Relaxed structures from a DFT study of an ordered monolayer of the phosphonic acid C12H27O3P (R-PO(OH)2 → RPO3* + H2, R = dodecyl) on bare W(110)

They can include metastable forms, forms that only their symmetry keeps from distorting, and reference structures, such as a clean host or a free molecule. Many lattices were held, and may come from another functional. Learned potentials proposed many of the starting structures, and made any amorphous part.

A slab (12 C, 25 H, 3 O, 1 P and 12 W atoms), relaxed in rev-vdW-DF2 with the first 6 atoms held:
53
Lattice="0.9126 5.1624 0 -3.6504 2.5812 0 0 0 42" pbc="T T F"
W -1.825 1.291 1
W -2.738 3.872 1
W 0 3.872 1
W 0 0 3.235
W -0.913 2.581 3.235
W -1.825 5.162 3.235
W -1.824 1.289 5.485
W -2.737 3.872 5.468
W 0.001 3.871 5.468
W -3.639 2.573 7.691
W -0.92 2.579 7.725
W -1.825 5.172 7.73
O -0.064 0.051 9.76
O -1.043 2.363 9.75
O -1.658 5.356 9.764
P -1.263 0.897 10.248
C -1.314 0.976 12.042
H -0.079 2.745 12.137
H -1.37 6.611 12.289
H -0.443 5.103 12.426
H -2.847 3.834 12.453
C -0.154 1.77 12.654
C -0.346 1.985 14.157
H -1.321 2.484 14.325
H -2.796 6.362 14.27
H -0.421 1.005 14.669
H -1.917 4.887 14.683
C -2.892 5.398 14.808
C 0.508 3.092 16.291
H -2.846 2.304 16.395
H -0.468 3.605 16.406
H -3.244 4.713 16.833
H -1.076 5.994 16.858
C -2.049 6.515 16.951
C -2.325 6.821 18.423
H -2.022 3.448 18.522
H 0.352 4.764 18.511
H -1.176 1.976 19.007
H -2.446 5.871 18.98
C -2.148 2.502 19.086
C -2.438 2.821 20.553
H -3.408 3.351 20.627
H -1.215 4.605 20.658
H -2.572 1.876 21.114
H -0.379 3.131 21.15
C -1.35 3.66 21.222
C -1.642 3.986 22.688
H -2.612 4.513 22.755
H -0.403 5.779 22.799
H -1.773 3.044 23.253
H 0.418 4.301 23.338
C -0.549 4.83 23.341
H -0.793 5.075 24.387

A slab (12 C, 25 H, 3 O, 1 P and 12 W atoms), relaxed in rev-vdW-DF2 with the first 6 atoms held:
53
Lattice="0.9126 5.1624 0 -3.6504 2.5812 0 0 0 42" pbc="T T F"
W -1.825 1.291 1
W -2.738 3.872 1
W 0 3.872 1
W 0 0 3.235
W -0.913 2.581 3.235
W -1.825 5.162 3.235
W -1.823 1.29 5.485
W -2.736 3.873 5.468
W 0 3.871 5.467
W -3.639 2.574 7.687
W -0.92 2.579 7.73
W -1.825 5.173 7.73
O -0.061 0.045 9.741
O -1.04 2.36 9.768
O -1.659 5.357 9.766
P -1.257 0.889 10.246
C -0.33 6.029 12.04
H -2.735 3.659 12.099
H -0.428 4.964 12.319
H -1.239 6.542 12.401
H 0.042 2.563 12.464
C 0.034 1.471 12.641
C 0.153 1.163 14.134
H -1.343 3.898 14.233
H -3.535 2.645 14.278
H -0.732 1.561 14.67
H -2.189 5.387 14.671
C -2.224 4.284 14.782
C -2.099 3.913 16.259
H -2.137 2.81 16.361
H 0.058 4.074 16.357
H -2.981 4.293 16.811
H -0.797 5.542 16.84
C -0.824 4.437 16.92
C -0.693 4.029 18.386
H -0.715 2.923 18.462
H -2.188 6.786 18.49
H -1.58 4.384 18.948
H -0.317 0.498 18.991
C 0.576 4.554 19.057
C 0.709 4.13 20.519
H -1.699 1.725 20.631
H -2.959 5.605 20.582
H -2.568 3.179 21.128
H -0.179 4.475 21.083
C -2.588 2.073 21.194
H -1.549 5.709 22.72
C -1.542 6.814 22.658
H -0.286 1.866 22.782
H -2.432 7.153 23.219
C -1.19 2.197 23.321
H -1.187 3.3 23.318
H -1.099 1.865 24.366

A slab (12 C, 25 H, 3 O, 1 P and 12 W atoms), relaxed in rev-vdW-DF2 with the first 6 atoms held:
53
Lattice="0.9126 5.1624 0 -3.6504 2.5812 0 0 0 42" pbc="T T F"
W -1.825 1.291 1
W -2.738 3.872 1
W 0 3.872 1
W 0 0 3.235
W -0.913 2.581 3.235
W -1.825 5.162 3.235
W -2.736 3.871 5.485
W 0.001 3.872 5.467
W -0.913 6.452 5.468
W 0.001 0.01 7.726
W -0.902 2.573 7.69
W -1.834 5.159 7.731
O -0.983 2.621 9.75
O -3.487 2.781 9.752
O -1.949 4.939 9.771
P -2.176 3.47 10.253
C -2.207 3.454 12.059
H -2.286 6.69 12.137
H -1.188 3.168 12.374
H -2.37 4.489 12.404
H 0.3 5.479 12.442
C -3.252 2.502 12.656
C -3.054 2.312 14.161
H -2.062 1.852 14.34
H 0.356 3.066 14.284
H -3.019 3.3 14.662
H -0.56 4.522 14.686
C 0.427 4.035 14.816
C -2.972 6.352 16.301
H -0.517 1.97 16.409
H -1.993 5.847 16.42
H 0.772 4.736 16.837
H -1.389 3.437 16.861
C -0.411 2.925 16.961
C -0.138 2.627 18.435
H -2.814 4.689 18.529
H -0.44 6 18.541
H -2.199 2.311 19.019
H -0.022 3.581 18.988
C -1.227 1.786 19.101
H 0.033 0.948 20.647
C -0.939 1.474 20.569
H -1.244 4.849 20.681
H -0.81 2.422 21.126
C -1.112 5.796 21.241
H -2.084 6.323 21.165
C -0.821 5.478 22.708
H -2.054 3.682 22.825
H 0.151 4.954 22.779
H -1.607 1.26 23.269
C -1.912 4.633 23.364
H -2.881 5.16 23.356
H -1.669 4.394 24.411

A slab (24 C, 50 H, 6 O, 2 P and 28 W atoms), relaxed in rev-vdW-DF2 with the first 14 atoms held:
110
Lattice="-9.1259 2.5812 0 -0.9126 -5.1624 0 0 0 42" pbc="T T F"
W -2.738 -3.872 1
W -9.126 -1.291 1
W -6.388 -1.291 1
W -3.65 -1.291 1
W -0.913 -1.291 1
W -7.301 1.291 1
W -4.563 1.291 1
W -7.301 -2.581 3.235
W -4.563 -2.581 3.235
W -1.825 -2.581 3.235
W -8.213 0 3.235
W -5.476 0 3.235
W -2.738 0 3.235
W 0 0 3.235
W -2.737 -3.869 5.48
W -9.125 -1.288 5.473
W -6.372 -1.308 5.482
W -3.65 -1.291 5.492
W -0.93 -1.274 5.484
W -7.302 1.29 5.473
W -4.561 1.289 5.477
W -8.213 0.002 7.57
W -7.307 -2.563 7.734
W -4.537 -2.597 7.731
W -1.798 -2.588 7.733
W -5.5 0.008 7.72
W -2.766 0.009 7.726
W -9.12 2.568 7.732
O -4.652 -2.503 9.794
O -1.576 -2.397 9.805
O -7.195 -2.288 9.784
O -0.118 -0.256 9.765
O -5.693 -0.175 9.762
O -2.662 -0.094 9.774
P -5.855 -1.646 10.268
P -1.444 -0.915 10.275
H -2.728 -3.845 11.89
H -6.832 0.394 11.93
C -5.867 -1.544 12.061
C -1.384 -0.808 12.074
H -4.833 -1.267 12.337
H -0.312 -0.833 12.339
H -6.058 -2.55 12.475
H -1.853 -1.704 12.51
H -7.886 -0.889 12.548
H -3.144 0.37 12.538
C -6.855 -0.491 12.593
C -2.045 0.487 12.582
H -3.412 -2.335 13.832
H -7.408 1.896 13.804
C -2.518 -4.299 13.998
H -1.446 -4.017 13.975
C -6.499 -0.055 14.016
H -5.443 0.283 14.021
C -3.338 -3.147 14.58
C -7.374 1.078 14.552
H -4.38 -3.488 14.748
H -6.54 -0.921 14.705
H -1.671 -0.015 14.669
H -8.419 0.727 14.667
H -6.735 -3.173 15.742
H -1.739 -2.211 15.691
H -8.719 -1.587 15.666
H -3.743 -0.65 15.66
C -2.772 -2.571 15.876
C -6.865 1.637 15.881
C -8.621 -2.378 16.435
C -3.612 -1.426 16.44
H -2.677 -3.372 16.634
H -6.808 0.824 16.63
H -8.739 2.427 16.632
H -4.632 -1.795 16.669
H -7.013 -1.404 17.5
H -1.995 -0.414 17.458
H -9.01 0.154 17.518
H -3.998 1.129 17.47
C -8.037 -1.772 17.711
C -3.012 -0.787 17.691
C -8.873 -0.63 18.288
C -3.855 0.358 18.252
H -0.765 -3.583 18.522
H -7.919 -2.564 18.476
H -2.875 -1.559 18.472
H -4.87 -0.017 18.492
H -3.148 -3.78 19.256
H -5.145 -2.241 19.309
H -7.245 0.368 19.301
H -9.236 1.914 19.386
C -4.16 -4.162 19.498
C -8.258 -0.012 19.542
C -5.005 -3.028 20.076
C -9.092 1.118 20.142
H -6.021 -3.408 20.304
H -8.108 -0.801 20.304
H -3.096 0.225 20.273
H -0.982 -1.841 20.377
H -3.394 -2.023 21.109
H -5.421 -0.481 21.175
H -7.465 2.103 21.166
H -1.267 -4.088 21.273
C -4.406 -2.407 21.339
C -8.476 1.722 21.405
C -5.266 -1.282 21.916
C -1.111 -4.9 22.003
H -4.264 -3.197 22.1
H -6.262 -1.657 22.208
H -8.329 0.922 22.155
H -1.194 -0.109 22.299
H -4.804 -0.831 22.809
H -9.764 -1.881 22.897

A slab (24 C, 50 H, 6 O, 2 P and 28 W atoms), relaxed in rev-vdW-DF2 with the first 14 atoms held:
110
Lattice="-9.1259 2.5812 0 -0.9126 -5.1624 0 0 0 42" pbc="T T F"
W -2.738 -3.872 1
W -9.126 -1.291 1
W -6.388 -1.291 1
W -3.65 -1.291 1
W -0.913 -1.291 1
W -7.301 1.291 1
W -4.563 1.291 1
W -7.301 -2.581 3.235
W -4.563 -2.581 3.235
W -1.825 -2.581 3.235
W -8.213 0 3.235
W -5.476 0 3.235
W -2.738 0 3.235
W 0 0 3.235
W -2.726 -3.858 5.471
W -9.116 -1.295 5.477
W -6.394 -1.282 5.481
W -3.659 -1.281 5.477
W -0.904 -1.297 5.495
W -7.306 1.287 5.509
W -4.583 1.287 5.461
W -4.605 -2.671 7.639
W -2.735 -0.004 7.623
W -0.936 -5.076 7.73
W -7.304 -2.601 7.733
W -1.793 -2.543 7.657
W -5.452 -0.038 7.742
W -8.181 0.018 7.766
O -2.529 -1.134 9.454
O -4.46 -2.748 9.742
O -7.441 -2.78 9.767
O -9.975 -2.544 9.8
O -4.942 -0.232 9.796
O -8.066 0.281 9.839
P -3.945 -1.356 10.166
P -7.862 1.762 10.29
H -1.655 -2.244 11.696
C -3.606 -1.311 11.926
H -5.655 1.314 11.935
H -3.285 -0.274 12.134
C -7.74 1.88 12.079
H -2.904 -3.338 12.3
H -8.59 -2.195 12.271
C -2.523 -2.303 12.38
H -4.558 -1.471 12.461
H -8.676 1.521 12.539
C -6.5 1.165 12.633
H -6.686 0.074 12.66
H -9.248 -0.325 13.62
C -2.08 -1.994 13.812
H -1.743 -0.938 13.849
H -4.048 1.044 13.852
H -6.816 -2.4 13.956
C -6.106 1.675 14.021
C -0.956 -2.881 14.349
H -1.307 -3.928 14.44
H -2.951 -2.05 14.494
C -4.875 0.967 14.585
H -5.088 -0.117 14.687
H -6.955 1.567 14.724
H -7.561 -0.61 15.502
H -9.264 1.263 15.59
H -3.29 -4.394 15.725
C -0.434 -2.382 15.698
H -5.054 -2.573 15.812
C -5.31 -3.645 15.927
C -8.373 -0.587 16.254
H -1.259 -2.386 16.437
H -8.665 -1.644 16.415
C -3.188 0.763 16.479
H -3.457 -0.304 16.622
H -6.137 -3.68 16.662
H -5.825 -0.777 17.375
H -7.559 1.062 17.39
H -1.571 -4.64 17.591
H -3.282 -2.772 17.644
C -7.838 0.002 17.56
C -3.571 -3.832 17.794
C -6.635 -0.747 18.131
H -6.913 -1.805 18.314
H -8.649 0.024 18.313
C -2.378 -4.608 18.35
H -4.383 -3.817 18.545
H -1.761 -0.502 18.517
H -5.814 0.922 19.237
H -4.09 -0.922 19.27
C -6.101 -0.133 19.425
H -1.531 -2.971 19.481
H -8.956 -2.252 19.469
C -1.831 -4.024 19.652
C -4.909 -0.886 20.014
C -9.77 -2.221 20.219
H -5.196 -1.941 20.193
H -6.916 -0.092 20.173
H -2.64 -3.987 20.406
H -9.155 1.886 20.383
H -4.084 0.769 21.132
H -2.374 -1.119 21.195
C -4.387 -0.279 21.316
H -7.214 -2.449 21.355
H -8.945 -0.584 21.364
C -9.234 -1.64 21.528
C -3.214 -1.061 21.908
C -8.043 -2.422 22.082
H -3.511 -2.095 22.15
H -5.212 -0.232 22.051
H -0.922 -4.199 22.276
H -7.41 1.696 22.299
H -2.838 -0.595 22.833
H -7.66 -1.978 23.014

A slab (24 C, 50 H, 6 O, 2 P and 28 W atoms), relaxed in rev-vdW-DF2 with the first 14 atoms held:
110
Lattice="4.563 10.3248 0 -3.6504 2.5812 0 0 0 42" pbc="T T F"
W -1.825 1.291 1
W -2.738 3.872 1
W 0 3.872 1
W -0.913 6.453 1
W 1.825 6.453 1
W 0.913 9.034 1
W 3.65 9.034 1
W 0 0 3.235
W -0.913 2.581 3.235
W -1.825 5.162 3.235
W 0.913 5.162 3.235
W 0 7.744 3.235
W 2.738 7.744 3.235
W 1.825 10.325 3.235
W -0.004 3.874 5.43
W -1.823 1.291 5.497
W -2.736 3.873 5.484
W -0.913 6.449 5.484
W 1.825 6.448 5.497
W 0.912 9.032 5.477
W 3.652 9.036 5.478
W -1.826 5.163 7.585
W -3.635 2.583 7.716
W -0.905 2.6 7.74
W 0.89 5.147 7.746
W 0.006 7.725 7.715
W 2.729 7.732 7.731
W 1.823 10.339 7.733
O -0.068 0.058 9.776
O -1.038 2.367 9.773
O 1.071 5.336 9.788
O 2.588 7.517 9.768
O -0.076 7.789 9.775
O 1.988 10.527 9.781
P -1.271 0.901 10.27
P 2.375 6.055 10.268
C -1.291 0.987 12.066
H -0.129 2.808 12.135
C 2.331 6.094 12.065
H 1.352 6.529 12.341
H 3.487 7.909 12.252
H 2.295 11.752 12.338
H -2.821 3.929 12.4
H -1.323 7.625 12.411
H 0.798 9.021 12.399
H 3.277 10.277 12.455
C -0.14 1.826 12.641
C -0.169 9.474 12.688
C -0.276 2.029 14.151
H 0.755 3.926 14.194
C -0.287 9.556 14.212
H -1.28 2.445 14.366
H 0.778 11.429 14.383
H 2.365 7.38 14.475
H -1.858 5.125 14.578
H -0.249 8.537 14.645
H 1.791 10.003 14.645
H -0.239 1.05 14.67
C 0.78 2.964 14.743
C 0.79 10.428 14.858
C 0.562 3.231 16.233
H 1.501 5.179 16.267
H -0.469 3.609 16.383
C 0.615 10.592 16.368
H -2.921 2.168 16.471
H 3.251 8.409 16.574
H -1.066 6.434 16.72
H 0.616 2.276 16.792
C 1.548 4.231 16.838
H 2.669 11.103 16.841
H 0.656 9.6 16.858
C 1.654 11.519 17
C 1.275 4.524 18.314
H 2.152 6.501 18.332
H 0.229 4.874 18.426
C 1.428 11.757 18.493
H -2.148 3.356 18.551
H 4.053 9.567 18.647
H -0.385 7.796 18.819
H 1.34 3.583 18.896
C 2.218 5.564 18.919
H -1.105 1.999 18.994
H 1.467 10.79 19.032
C -2.13 2.402 19.114
C 1.92 5.867 20.388
H 2.772 7.857 20.409
H 0.869 6.206 20.484
C -2.398 2.685 20.592
H -1.432 4.622 20.629
H -3.432 3.071 20.707
H 0.249 9.165 20.895
H 1.987 4.931 20.977
C 2.847 6.919 20.995
H -0.386 3.285 21.119
H -2.368 1.735 21.16
C -1.417 3.679 21.212
C 2.55 7.221 22.465
H 3.412 9.226 22.51
H 1.501 7.558 22.561
C -1.712 3.99 22.68
H -0.712 5.93 22.735
H -2.739 4.395 22.765
H 0.887 10.524 23.005
H 2.621 6.285 23.051
C 3.486 8.273 23.06
H -1.708 3.049 23.26
H 0.311 4.573 23.257
C -0.716 4.976 23.29
H 3.253 8.474 24.116
H -0.955 5.2 24.341

A slab (12 C, 25 H, 3 O, 1 P and 16 W atoms), relaxed in rev-vdW-DF2 with the first 8 atoms held:
57
Lattice="-5.4756 0 0 -0.9126 -5.1624 0 0 0 42" pbc="T T F"
W -5.476 -3.872 1
W -2.738 -3.872 1
W -3.65 -1.291 1
W -0.913 -1.291 1
W -4.563 -2.581 3.235
W -1.825 -2.581 3.235
W -2.738 0 3.235
W 0 0 3.235
W -5.464 -3.887 5.474
W -2.736 -3.866 5.481
W -3.668 -1.277 5.492
W -0.912 -1.288 5.489
W -1.801 -2.592 7.584
W -4.549 -2.59 7.734
W -2.731 -0.014 7.745
W -0.958 -5.136 7.762
O -4.41 -2.396 9.772
O -2.843 -0.318 9.786
O -5.376 -0.051 9.845
P -4.185 -0.935 10.294
H -3.024 -2.988 11.712
C -4.048 -1.112 12.078
H -1.953 -1.669 12.194
C -2.937 -2.129 12.402
H -5.027 -1.475 12.44
H -3.864 -0.124 12.536
H -2.14 -4.565 13.293
C -2.989 -2.656 13.836
H -0.957 -3.411 13.918
H -4.011 -3.034 14.043
C -1.988 -3.789 14.07
H -2.816 -1.837 14.561
H -0.387 -1.189 14.88
C -2.102 -4.426 15.454
H -4.658 -0.076 15.54
H -3.141 -4.782 15.604
C -0.226 -0.429 15.67
H -1.935 -3.657 16.234
H -5.029 -3.009 16.469
C -0.373 -1.088 17.041
H -3.843 -1.895 17.157
H -1.415 -1.445 17.162
C -4.887 -2.254 17.266
H -0.224 -0.329 17.832
H -4.225 -4.844 18.077
C -5.052 -2.92 18.632
H -3.043 -3.717 18.748
H -0.617 -3.286 18.736
C -4.084 -4.079 18.866
H -4.918 -2.164 19.429
H -2.484 -1.51 19.698
C -4.238 -4.732 20.24
H -5.278 -5.091 20.355
H -1.307 -0.378 20.397
C -2.351 -0.726 20.462
H -4.093 -3.965 21.023
H -2.487 -1.192 21.45

A slab (12 C, 25 H, 3 O, 1 P and 16 W atoms), relaxed in rev-vdW-DF2 with the first 8 atoms held:
57
Lattice="5.4756 0 0 -1.8252 5.1624 0 0 0 42" pbc="T T F"
W 0.913 1.291 1
W 3.65 1.291 1
W 0 3.872 1
W 2.738 3.872 1
W 0 0 3.235
W 2.738 0 3.235
W -0.913 2.581 3.235
W 1.825 2.581 3.235
W 0.914 1.29 5.494
W 3.635 1.302 5.457
W 0.02 3.858 5.491
W 2.739 3.871 5.494
W 5.448 0.019 7.583
W 2.724 0.002 7.731
W 4.559 2.59 7.736
W 1.865 2.557 7.774
O 1.739 2.659 9.834
O -0.796 2.831 9.792
O 0.683 4.972 9.775
P 0.521 3.506 10.29
H -1.267 4.995 11.677
C 0.408 3.658 12.076
H 1.246 4.31 12.377
H 0.561 2.673 12.547
H 3.76 3.494 12.488
C -0.946 4.286 12.464
H 4.611 1.006 13.338
H 1.658 0.705 13.705
C -0.899 5.041 13.793
C 5.039 0.444 14.194
H 2.512 4.771 14.385
H -0.518 4.381 14.597
H 3.288 2.466 14.955
H 0.308 2.194 15.225
C -0.389 1.355 15.42
C 3.718 1.912 15.814
H 3.022 1.071 16.007
H 0.042 0.799 16.276
H 1.953 3.933 16.591
H -1.023 3.669 16.844
C 3.761 2.825 17.038
C 2.391 3.374 17.442
H 1.7 2.53 17.633
H 4.198 2.27 17.891
H 2.463 0.235 18.236
H 3.135 5.122 18.479
C 2.441 4.28 18.672
C 1.076 4.833 19.083
H 0.381 3.993 19.277
H 2.878 3.719 19.521
H 1.136 1.697 19.89
H 3.657 1.408 20.125
C 2.957 0.573 20.317
C 1.589 1.124 20.717
H 0.892 0.309 20.972
H 3.39 0.004 21.161
H 1.657 1.793 21.589

A slab (12 C, 25 H, 3 O, 1 P and 16 W atoms), relaxed in rev-vdW-DF2 with the first 8 atoms held:
57
Lattice="3.6504 5.1624 0 -3.6504 2.5812 0 0 0 42" pbc="T T F"
W -1.825 1.291 1
W 0.913 1.291 1
W 0 3.872 1
W 2.738 3.872 1
W 0 0 3.235
W -0.913 2.581 3.235
W 1.825 2.581 3.235
W 0.913 5.162 3.235
W 0.912 1.293 5.439
W -1.824 1.291 5.487
W 0 3.869 5.488
W -0.91 6.45 5.51
W -0.912 2.581 7.575
W 0.925 5.151 7.707
W 0.007 0.021 7.756
W 1.809 2.565 7.77
O 0.859 5.21 9.753
O -1.643 5.345 9.833
O -0.123 7.519 9.786
P -0.329 6.051 10.286
H -1.72 1.416 11.785
C -0.17 6.114 12.077
H -2.718 2.812 12.179
H -0.111 5.07 12.435
C 1.098 6.912 12.433
H 2.571 3.986 12.511
H -0.131 2.333 13.433
C -2.12 1.621 13.893
H -1.212 3.572 14.088
H 1.782 5.728 14.115
C -0.913 2.511 14.199
H 0.691 7.047 14.566
H 1.62 3.135 15.089
C -0.312 2.296 15.587
H 0.025 1.246 15.683
H 0.505 4.285 15.84
C 0.857 3.235 15.887
H -1.098 2.433 16.356
H -0.214 6.43 16.767
C 1.511 2.981 17.245
H -1.773 4.518 17.285
H 2.299 4.98 17.51
C 2.664 3.935 17.557
H 0.744 3.063 18.04
H -2.042 1.922 18.476
C -0.345 6.264 18.922
H 0.011 5.216 18.97
C -2.836 2.045 19.24
H -3.179 3.094 19.151
H 2.532 3.776 19.71
H -0.244 2.615 20.211
C -2.236 1.826 20.629
H 1.745 5.936 20.72
C -1.066 2.762 20.932
H -1.377 3.818 20.868
H 0.623 7.125 21.389
H -0.66 2.593 21.941
